Relaxed structures from a DFT study of Ta(CH3C(CH2)(CH3)N) adsorbed on Si-terminated TaSi2(10-12)

They can include metastable forms and reference structures, such as a clean host or a free molecule. Learned potentials proposed many of the starting structures, and made any amorphous part.

A slab (C4H8NSi60Ta28), relaxed in rev-vdW-DF2 with the first 45 atoms held:
101
Lattice="14.3049 0 0 -4.6427 10.6756 0 0 0 25" pbc="T T F"
Si 10.787 1.638 6
Si 6.519 2.264 6.038
Si -0.298 5.197 6
Si 9.74 5.822 6.038
Si 2.923 8.755 6
Si -1.344 9.381 6.038
Si 13.721 0.529 6.488
Si 2.636 4.087 6.488
Si 5.857 7.646 6.488
Ta 8.317 0.564 6.88
Si 4.068 1.101 6.86
Ta 11.538 4.123 6.88
Si 7.289 4.66 6.86
Ta 0.454 7.681 6.88
Si 10.509 8.218 6.86
Ta 0.257 3.004 7.31
Ta 3.478 6.563 7.31
Ta 6.698 10.121 7.31
Ta 1.67 0.107 7.74
Ta 4.891 3.665 7.74
Ta 8.112 7.224 7.74
Si 9.069 3.049 7.759
Si -2.015 6.607 7.759
Si 1.205 10.166 7.759
Si 12.182 1.921 8.132
Si 1.098 5.48 8.132
Si 4.319 9.038 8.132
Si 6.761 2.045 8.581
Si 2.493 2.671 8.62
Si 9.981 5.604 8.581
Si 5.714 6.229 8.62
Si -1.103 9.162 8.581
Si 8.935 9.788 8.62
Si 9.695 0.936 9.069
Si -1.389 4.494 9.069
Si 1.831 8.053 9.069
Si 0.042 1.508 9.442
Si 3.263 5.067 9.442
Si 6.483 8.625 9.442
Ta 4.291 0.971 9.461
Ta 7.512 4.53 9.461
Ta 10.733 8.088 9.461
Ta 10.536 3.411 9.891
Ta -0.548 6.97 9.891
Ta 2.672 10.528 9.891
Ta 11.949 0.488 10.298
Si 5.034 3.433 10.311
Ta 0.857 4.073 10.312
Si 8.269 7 10.304
Ta 4.088 7.652 10.346
Si -2.821 10.554 10.312
Si 8.159 2.314 10.714
Si 11.399 5.891 10.709
Si 0.311 9.445 10.704
Si 12.787 3.088 11.188
Si 5.943 5.999 11.198
Si 1.696 6.649 11.188
Si 9.154 9.566 11.236
Si 4.918 10.221 11.178
Si 2.694 2.449 11.255
Si 5.67 1.357 11.719
Si 8.885 4.926 11.691
Si -2.219 8.475 11.724
Ta 0.268 1.397 12.031
Si 10.358 1.898 11.977
Ta 3.498 4.954 12.034
Ta 6.751 8.524 12.014
Si -0.699 5.483 12.205
Si 2.547 9.026 12.226
Ta 3.33 0.229 12.38
Ta 6.53 3.798 12.403
Ta 9.758 7.348 12.384
Ta 11.126 4.444 12.838
Ta 7.972 0.949 12.938
Ta 0.042 8.029 12.852
Si 12.162 0.306 12.995
Si 1.108 3.821 12.95
Si 4.442 7.223 12.993
Si 4.149 2.661 13.236
Si 7.333 6.245 13.229
Si -3.75 9.788 13.236
Si 4.792 9.481 13.497
Si 12.848 2.655 13.636
Si 1.621 6.165 13.588
Si -2.231 6.859 13.623
Si 0.987 10.427 13.598
Si 8.727 3.439 13.7
Ta 10.451 1.802 14.522
N 9.233 0.086 14.67
C 9.131 0.052 16.199
H 7.301 1.231 16.275
H 4.366 8.553 16.322
H 6.037 9.199 16.33
H 2.393 10.143 16.295
C 10.067 1.222 16.602
C 7.695 0.274 16.652
C 5.008 9.374 16.683
H 10.999 0.855 17.066
H 9.6 1.947 17.283
H 7.661 0.292 17.751
H 5.013 9.349 17.783

A slab (C4H8NSi60Ta28), relaxed in rev-vdW-DF2 with the first 45 atoms held:
101
Lattice="14.3049 0 0 -4.6427 10.6756 0 0 0 25" pbc="T T F"
Si 10.787 1.638 6
Si 6.519 2.264 6.038
Si -0.298 5.197 6
Si 9.74 5.822 6.038
Si 2.923 8.755 6
Si -1.344 9.381 6.038
Si 13.721 0.529 6.488
Si 2.636 4.087 6.488
Si 5.857 7.646 6.488
Ta 8.317 0.564 6.88
Si 4.068 1.101 6.86
Ta 11.538 4.123 6.88
Si 7.289 4.66 6.86
Ta 0.454 7.681 6.88
Si 10.509 8.218 6.86
Ta 0.257 3.004 7.31
Ta 3.478 6.563 7.31
Ta 6.698 10.121 7.31
Ta 1.67 0.107 7.74
Ta 4.891 3.665 7.74
Ta 8.112 7.224 7.74
Si 9.069 3.049 7.759
Si -2.015 6.607 7.759
Si 1.205 10.166 7.759
Si 12.182 1.921 8.132
Si 1.098 5.48 8.132
Si 4.319 9.038 8.132
Si 6.761 2.045 8.581
Si 2.493 2.671 8.62
Si 9.981 5.604 8.581
Si 5.714 6.229 8.62
Si -1.103 9.162 8.581
Si 8.935 9.788 8.62
Si 9.695 0.936 9.069
Si -1.389 4.494 9.069
Si 1.831 8.053 9.069
Si 0.042 1.508 9.442
Si 3.263 5.067 9.442
Si 6.483 8.625 9.442
Ta 4.291 0.971 9.461
Ta 7.512 4.53 9.461
Ta 10.733 8.088 9.461
Ta 10.536 3.411 9.891
Ta -0.548 6.97 9.891
Ta 2.672 10.528 9.891
Ta 11.949 0.488 10.298
Si 5.034 3.433 10.311
Ta 0.857 4.072 10.311
Si 8.269 7 10.305
Ta 4.088 7.652 10.347
Si -2.821 10.554 10.311
Si 8.159 2.314 10.713
Si 11.399 5.891 10.709
Si 0.311 9.445 10.704
Si 12.787 3.087 11.187
Si 5.943 5.999 11.197
Si 1.696 6.649 11.188
Si 9.153 9.566 11.237
Si 4.918 10.221 11.179
Si 2.693 2.449 11.255
Si 5.67 1.358 11.719
Si 8.886 4.926 11.691
Si -2.219 8.475 11.724
Ta 0.268 1.396 12.03
Si 10.358 1.899 11.977
Ta 3.498 4.954 12.034
Ta 6.75 8.524 12.015
Si -0.699 5.484 12.205
Si 2.548 9.026 12.226
Ta 3.33 0.229 12.379
Ta 6.53 3.798 12.402
Ta 9.758 7.347 12.384
Ta 11.126 4.444 12.837
Ta 7.972 0.95 12.936
Si 1.106 3.819 12.95
Ta 0.042 8.03 12.852
Si 12.162 0.307 12.994
Si 4.442 7.222 12.993
Si 4.149 2.661 13.236
Si 7.333 6.244 13.229
Si -3.749 9.788 13.236
Si 4.791 9.481 13.501
Si 12.849 2.656 13.635
Si 1.618 6.163 13.587
Si -2.23 6.859 13.623
Si 0.987 10.428 13.596
Si 8.727 3.439 13.699
Ta 10.452 1.803 14.521
N 9.229 0.092 14.67
C 9.115 0.068 16.199
H 7.309 1.286 16.256
H 4.305 8.572 16.338
H 5.987 9.184 16.349
H 2.362 10.206 16.284
C 7.681 0.323 16.64
C 10.068 1.224 16.601
C 4.961 9.384 16.696
H 11 0.841 17.054
H 9.617 1.95 17.292
H 7.64 0.35 17.74
H 4.961 9.368 17.796

A slab (C4H8NSi60Ta28), relaxed in rev-vdW-DF2 with the first 45 atoms held:
101
Lattice="14.3049 0 0 -4.6427 10.6756 0 0 0 25" pbc="T T F"
Si 10.787 1.638 6
Si 6.519 2.264 6.038
Si -0.298 5.197 6
Si 9.74 5.822 6.038
Si 2.923 8.755 6
Si -1.344 9.381 6.038
Si 13.721 0.529 6.488
Si 2.636 4.087 6.488
Si 5.857 7.646 6.488
Ta 8.317 0.564 6.88
Si 4.068 1.101 6.86
Ta 11.538 4.123 6.88
Si 7.289 4.66 6.86
Ta 0.454 7.681 6.88
Si 10.509 8.218 6.86
Ta 0.257 3.004 7.31
Ta 3.478 6.563 7.31
Ta 6.698 10.121 7.31
Ta 1.67 0.107 7.74
Ta 4.891 3.665 7.74
Ta 8.112 7.224 7.74
Si 9.069 3.049 7.759
Si -2.015 6.607 7.759
Si 1.205 10.166 7.759
Si 12.182 1.921 8.132
Si 1.098 5.48 8.132
Si 4.319 9.038 8.132
Si 6.761 2.045 8.581
Si 2.493 2.671 8.62
Si 9.981 5.604 8.581
Si 5.714 6.229 8.62
Si -1.103 9.162 8.581
Si 8.935 9.788 8.62
Si 9.695 0.936 9.069
Si -1.389 4.494 9.069
Si 1.831 8.053 9.069
Si 0.042 1.508 9.442
Si 3.263 5.067 9.442
Si 6.483 8.625 9.442
Ta 4.291 0.971 9.461
Ta 7.512 4.53 9.461
Ta 10.733 8.088 9.461
Ta 10.536 3.411 9.891
Ta -0.548 6.97 9.891
Ta 2.672 10.528 9.891
Ta 11.945 0.506 10.319
Si 5.049 3.45 10.311
Ta 0.866 4.065 10.289
Si 8.264 6.999 10.297
Ta 4.071 7.626 10.285
Si -2.795 10.583 10.331
Si 8.168 2.321 10.685
Si 11.408 5.862 10.692
Si 0.329 9.434 10.692
Si 9.196 9.577 11.107
Si 12.784 3.056 11.178
Si 1.679 6.638 11.167
Si 4.919 10.17 11.153
Si 2.68 2.464 11.32
Si 5.928 6.037 11.255
Si -2.197 8.488 11.612
Si 8.866 4.921 11.711
Si 5.631 1.37 11.796
Ta 0.255 1.358 12.043
Ta 3.515 4.995 12.01
Ta 6.781 8.525 12.05
Si 10.329 1.957 12.154
Si -0.699 5.485 12.215
Si 2.557 9.009 12.151
Ta 3.368 0.223 12.419
Ta 6.556 3.801 12.357
Ta 9.758 7.316 12.356
Ta 7.924 0.904 12.821
Ta 11.127 4.442 12.819
Si 1.095 3.822 12.913
Si 4.397 7.414 12.925
Ta 0.033 8.028 12.864
Si 12.092 0.357 12.99
Si 4.17 2.767 13.29
Si 7.359 6.183 13.267
Si 9.259 9.588 13.516
Si 12.761 2.661 13.606
Si 8.863 3.32 13.626
Si 1.728 6.222 13.569
Si 5.014 9.851 13.574
Si 1.14 10.303 13.631
Si -2.278 6.715 13.723
Ta -2.601 9.255 14.062
N 2.785 0.297 14.513
C 4.027 2.385 15.159
H 1.244 2.423 15.267
H 5.069 2.103 15.407
C 3.063 1.256 15.596
H 3.824 3.317 15.712
C 1.724 1.847 16.071
H 1.037 1.04 16.368
H -0.021 10.646 16.427
C 3.699 0.469 16.759
H 1.886 2.512 16.932
H -1.641 10.376 17.132
H 3.947 1.146 17.591

A slab (C4H8NSi60Ta28), relaxed in rev-vdW-DF2 with the first 45 atoms held:
101
Lattice="14.3049 0 0 -4.6427 10.6756 0 0 0 25" pbc="T T F"
Si 10.787 1.638 6
Si 6.519 2.264 6.038
Si -0.298 5.197 6
Si 9.74 5.822 6.038
Si 2.923 8.755 6
Si -1.344 9.381 6.038
Si 13.721 0.529 6.488
Si 2.636 4.087 6.488
Si 5.857 7.646 6.488
Ta 8.317 0.564 6.88
Si 4.068 1.101 6.86
Ta 11.538 4.123 6.88
Si 7.289 4.66 6.86
Ta 0.454 7.681 6.88
Si 10.509 8.218 6.86
Ta 0.257 3.004 7.31
Ta 3.478 6.563 7.31
Ta 6.698 10.121 7.31
Ta 1.67 0.107 7.74
Ta 4.891 3.665 7.74
Ta 8.112 7.224 7.74
Si 9.069 3.049 7.759
Si -2.015 6.607 7.759
Si 1.205 10.166 7.759
Si 12.182 1.921 8.132
Si 1.098 5.48 8.132
Si 4.319 9.038 8.132
Si 6.761 2.045 8.581
Si 2.493 2.671 8.62
Si 9.981 5.604 8.581
Si 5.714 6.229 8.62
Si -1.103 9.162 8.581
Si 8.935 9.788 8.62
Si 9.695 0.936 9.069
Si -1.389 4.494 9.069
Si 1.831 8.053 9.069
Si 0.042 1.508 9.442
Si 3.263 5.067 9.442
Si 6.483 8.625 9.442
Ta 4.291 0.971 9.461
Ta 7.512 4.53 9.461
Ta 10.733 8.088 9.461
Ta 10.536 3.411 9.891
Ta -0.548 6.97 9.891
Ta 2.672 10.528 9.891
Ta 11.946 0.53 10.322
Si 5.05 3.441 10.306
Ta 0.871 4.045 10.299
Si 8.246 6.993 10.3
Ta 4.077 7.636 10.314
Si -2.814 10.558 10.307
Si 8.183 2.321 10.704
Si 11.374 5.872 10.703
Si 0.301 9.45 10.726
Si 2.72 2.444 11.239
Si 12.771 3.053 11.17
Si 1.703 6.632 11.178
Si 9.148 9.592 11.23
Si 4.914 10.205 11.177
Si 5.925 6.016 11.251
Si 5.644 1.358 11.713
Si 8.877 4.918 11.722
Si -2.207 8.46 11.72
Si -0.751 5.457 11.939
Ta 0.307 1.41 12.015
Ta 3.514 4.952 12.017
Ta 6.733 8.528 12.024
Si 10.403 1.921 12.246
Si 2.522 9.037 12.211
Ta 3.311 0.229 12.389
Ta 6.549 3.784 12.383
Ta 9.699 7.384 12.391
Ta 7.898 0.909 12.846
Ta 11.183 4.479 12.887
Si 4.376 7.396 12.948
Ta 0.026 7.954 12.931
Si 12.225 0.294 12.961
Si 1.103 3.868 12.96
Si 4.128 2.67 13.236
Si 7.35 6.223 13.248
Si -3.764 9.821 13.24
Si 12.937 2.742 13.592
Si 8.865 3.311 13.621
Si 1.801 6.182 13.602
Si 4.904 9.775 13.588
Si 0.981 10.44 13.614
Si -2.57 6.884 13.746
Ta -0.587 5.316 14.474
N -1.162 7.393 14.685
H 1.013 8.186 16.14
C -1.032 7.439 16.215
H -0.227 9.46 16.284
H -2.687 8.835 16.434
H 11.14 7.117 16.536
C -0.635 5.979 16.569
C 0.046 8.442 16.6
C -2.38 7.844 16.804
H -1.427 5.463 17.136
H 0.304 5.915 17.139
H 0.172 8.435 17.693
H -2.31 7.879 17.901

A slab (C4H8NSi60Ta28), relaxed in rev-vdW-DF2 with the first 45 atoms held:
101
Lattice="14.3049 0 0 -4.6427 10.6756 0 0 0 25" pbc="T T F"
Si 10.787 1.638 6
Si 6.519 2.264 6.038
Si -0.298 5.197 6
Si 9.74 5.822 6.038
Si 2.923 8.755 6
Si -1.344 9.381 6.038
Si 13.721 0.529 6.488
Si 2.636 4.087 6.488
Si 5.857 7.646 6.488
Ta 8.317 0.564 6.88
Si 4.068 1.101 6.86
Ta 11.538 4.123 6.88
Si 7.289 4.66 6.86
Ta 0.454 7.681 6.88
Si 10.509 8.218 6.86
Ta 0.257 3.004 7.31
Ta 3.478 6.563 7.31
Ta 6.698 10.121 7.31
Ta 1.67 0.107 7.74
Ta 4.891 3.665 7.74
Ta 8.112 7.224 7.74
Si 9.069 3.049 7.759
Si -2.015 6.607 7.759
Si 1.205 10.166 7.759
Si 12.182 1.921 8.132
Si 1.098 5.48 8.132
Si 4.319 9.038 8.132
Si 6.761 2.045 8.581
Si 2.493 2.671 8.62
Si 9.981 5.604 8.581
Si 5.714 6.229 8.62
Si -1.103 9.162 8.581
Si 8.935 9.788 8.62
Si 9.695 0.936 9.069
Si -1.389 4.494 9.069
Si 1.831 8.053 9.069
Si 0.042 1.508 9.442
Si 3.263 5.067 9.442
Si 6.483 8.625 9.442
Ta 4.291 0.971 9.461
Ta 7.512 4.53 9.461
Ta 10.733 8.088 9.461
Ta 10.536 3.411 9.891
Ta -0.548 6.97 9.891
Ta 2.672 10.528 9.891
Ta 11.945 0.516 10.311
Si 5.058 3.434 10.302
Ta 0.865 4.081 10.321
Si 8.271 6.999 10.307
Ta 4.092 7.603 10.297
Si -2.824 10.558 10.311
Si 8.182 2.327 10.707
Si 11.403 5.88 10.699
Si 0.291 9.423 10.725
Si 12.767 3.088 11.176
Si 5.948 6.009 11.23
Si 9.143 9.574 11.248
Si 4.932 10.203 11.18
Si 2.694 2.474 11.268
Si 1.662 6.604 11.27
Si 5.662 1.361 11.69
Si 8.866 4.921 11.725
Si -2.178 8.482 11.717
Si 2.483 8.965 11.945
Ta 0.28 1.417 12.026
Ta 3.543 4.976 12.005
Ta 6.731 8.52 12.029
Si 10.387 1.921 12.209
Si -0.715 5.513 12.191
Ta 3.305 0.249 12.411
Ta 6.553 3.782 12.375
Ta 9.775 7.35 12.377
Ta 7.904 0.862 12.832
Ta 11.118 4.476 12.845
Si 12.206 0.292 12.948
Si 0.972 3.892 12.959
Si 4.339 7.469 12.967
Ta 0.119 8.065 12.952
Si 4.174 2.716 13.222
Si 7.336 6.224 13.246
Si -3.718 9.797 13.227
Si 12.748 2.649 13.586
Si 8.861 3.293 13.623
Si -2.223 6.888 13.611
Si 5.044 9.807 13.64
Si 0.847 10.586 13.713
Si 2.218 5.682 14.053
Ta 2.611 8.982 14.404
N 1.425 7.245 14.556
C 2.239 5.529 15.962
H -0.507 5.85 16.019
C 1.412 6.844 16.038
H 1.731 4.653 16.387
H 3.242 5.612 16.406
H 3.227 8.037 16.443
H -0.59 7.567 16.481
C 0.007 6.647 16.577
H 1.638 8.943 16.674
C 2.157 7.961 16.779
H 0.048 6.356 17.639
H 2.238 7.777 17.861
